Relaxed point defects in Lu6Zr20ThC26 (Fm-3m)

Each is one defect in a periodic cell, named by the atoms that it adds and removes. Nearby atoms may have rearranged, and its site needn't be the most stable one. Unless it was free, the lattice is the bulk crystal's, which may come from another functional.

One interstitial H atom (C26HLu6ThZr20), relaxed in r2SCAN with the lattice free:
54
Lattice="7.1562 0 -7.1562 -7.1562 -7.1562 0 0 7.1562 -7.1562" pbc="T T T"
Lu 0.018 0.016 -11.896
Zr 2.405 2.403 -11.948
Zr 4.787 4.785 -11.948
C -2.369 -2.371 -9.566
Zr 0.018 -2.393 -9.587
Zr -2.39 0.016 -9.587
C 0.018 0.016 -9.631
Zr 2.426 0.016 -9.587
Zr 0.018 2.424 -9.587
C 2.405 2.402 -9.566
Zr 4.787 2.403 -9.566
Zr 2.405 4.785 -9.566
C -2.388 -4.734 -7.179
Lu 0.018 -4.702 -7.179
C -4.732 -2.391 -7.179
Zr -2.39 -2.393 -7.179
C 0.018 -2.436 -7.179
Zr 2.426 -2.393 -7.179
Lu -4.699 0.016 -7.179
C -2.434 0.016 -7.179
Th 0.018 0.016 -7.179
C 2.47 0.016 -7.179
Lu 4.736 0.016 -7.179
Zr -2.39 2.424 -7.179
Zr 2.426 2.424 -7.179
C 0.018 2.468 -7.179
Lu 0.018 4.733 -7.179
C -2.388 -7.14 -4.772
C -4.751 -4.754 -4.792
Zr -2.369 -4.753 -4.792
C 0.018 -4.734 -4.772
C -7.138 -2.391 -4.772
Zr -4.751 -2.371 -4.792
C -2.369 -2.371 -4.792
Zr 0.018 -2.393 -4.771
C 2.405 -2.371 -4.792
C -4.732 0.016 -4.772
Zr -2.39 0.016 -4.771
Zr 2.426 0.016 -4.771
C -2.369 2.402 -4.792
Zr 0.018 2.424 -4.771
C 0.018 0.016 -4.727
Lu 0.018 0.016 -2.461
C -4.732 -7.14 -2.429
Zr -4.751 -4.753 -2.41
C -2.369 -4.754 -2.409
C -7.138 -4.734 -2.429
C -4.751 -2.371 -2.409
Zr -2.369 -2.371 -2.41
C 0.018 -2.391 -2.429
C -2.388 0.016 -2.429
H -7.138 -7.14 -0.023
C -4.732 -4.734 -0.023
C -2.388 -2.391 -0.023
